Relaxed structures: Fe(110) on Sn-ended Zr2SnC(0001) (211 MAX structure)

The metal film is strained to fit the substrate, and the learned potential PET-MAD placed it. DFT then relaxed the substrate's upper half and the film's two nearest planes, with the rest of the film rigid.

The strained film alone (48 Fe atoms), relaxed in r2SCAN+rVV10:
48
Lattice="5.0483 -2.9146 0 3.3655 11.6585 0 0 0 31.1036" pbc="T T F"
Fe 4.03 -2.144 20.086
Fe 1.506 -0.687 20.086
Fe 3.75 0.284 20.086
Fe 5.994 1.256 20.086
Fe 1.226 1.742 20.086
Fe 3.47 2.713 20.086
Fe 5.713 3.685 20.086
Fe 3.189 5.142 20.086
Fe 5.433 6.114 20.086
Fe 7.676 7.085 20.086
Fe 2.909 7.571 20.086
Fe 5.152 8.542 20.086
Fe 2.776 -1.403 22.072
Fe 5.02 -0.431 22.072
Fe 0.252 0.055 22.072
Fe 2.495 1.026 22.072
Fe 4.739 1.998 22.072
Fe 2.215 3.455 22.072
Fe 4.459 4.427 22.072
Fe 6.702 5.398 22.072
Fe 1.935 5.884 22.072
Fe 4.178 6.856 22.072
Fe 6.422 7.827 22.072
Fe 3.898 9.284 22.072
Fe 4.049 -2.113 24.095
Fe 1.525 -0.655 24.095
Fe 3.768 0.316 24.095
Fe 6.012 1.288 24.095
Fe 1.244 1.774 24.095
Fe 3.488 2.745 24.095
Fe 5.731 3.717 24.095
Fe 3.207 5.174 24.095
Fe 5.451 6.145 24.095
Fe 7.695 7.117 24.095
Fe 2.927 7.603 24.095
Fe 5.17 8.574 24.095
Fe 2.787 -1.384 26.113
Fe 5.03 -0.412 26.113
Fe 0.262 0.073 26.113
Fe 2.506 1.045 26.113
Fe 4.75 2.016 26.113
Fe 2.226 3.474 26.113
Fe 4.469 4.445 26.113
Fe 6.713 5.417 26.113
Fe 1.945 5.903 26.113
Fe 4.189 6.874 26.113
Fe 6.433 7.846 26.113
Fe 3.908 9.303 26.113

The substrate's slab alone (14 C, 14 Sn and 28 Zr atoms), relaxed in r2SCAN+rVV10:
56
Lattice="5.0483 -2.9146 0 3.3655 11.6585 0 0 0 31.1036" pbc="T T F"
Zr 1.681 -0.967 5.5
Zr 5.047 -0.967 5.5
Zr 3.364 1.947 5.5
Zr 1.681 4.862 5.5
Zr 5.047 4.862 5.5
Zr 3.364 7.777 5.5
Zr 6.729 7.777 5.5
C 5.047 -2.91 6.723
C 3.364 0.004 6.723
C 1.681 2.919 6.723
C 5.047 2.919 6.723
C 3.364 5.834 6.723
C 6.729 5.834 6.723
C 5.047 8.748 6.723
Zr 3.364 -1.939 7.977
Zr 1.681 0.976 7.977
Zr 5.047 0.976 7.977
Zr 3.364 3.89 7.977
Zr 6.73 3.89 7.977
Zr 5.047 6.805 7.977
Zr 3.364 9.72 7.977
Sn 1.683 -0.972 10.399
Sn 5.048 -0.972 10.399
Sn 3.366 1.943 10.399
Sn 1.683 4.858 10.399
Sn 5.048 4.858 10.399
Sn 3.366 7.772 10.399
Sn 6.731 7.772 10.399
Zr 1.68 0.972 12.797
Zr 5.044 0.974 12.799
Zr 3.362 3.887 12.801
Zr 6.726 3.886 12.801
Zr 5.043 6.8 12.8
Zr 3.362 9.714 12.798
Zr 6.726 9.716 12.797
C 3.362 0 14.043
C 1.681 2.914 14.044
C 5.045 2.915 14.049
C 3.362 5.829 14.05
C 6.729 5.828 14.046
C 5.045 8.744 14.045
C 3.366 11.656 14.04
Zr 5.045 -0.974 15.284
Zr 3.36 1.942 15.297
Zr 1.677 4.856 15.297
Zr 5.045 4.859 15.298
Zr 3.362 7.773 15.296
Zr 6.73 7.774 15.288
Zr 5.045 10.687 15.297
Sn 5.048 0.929 17.844
Sn 6.745 3.87 17.846
Sn 5.079 6.809 17.844
Sn 3.382 -1.947 17.853
Sn 1.666 0.977 17.851
Sn 3.379 3.874 17.855
Sn 3.358 9.714 17.853
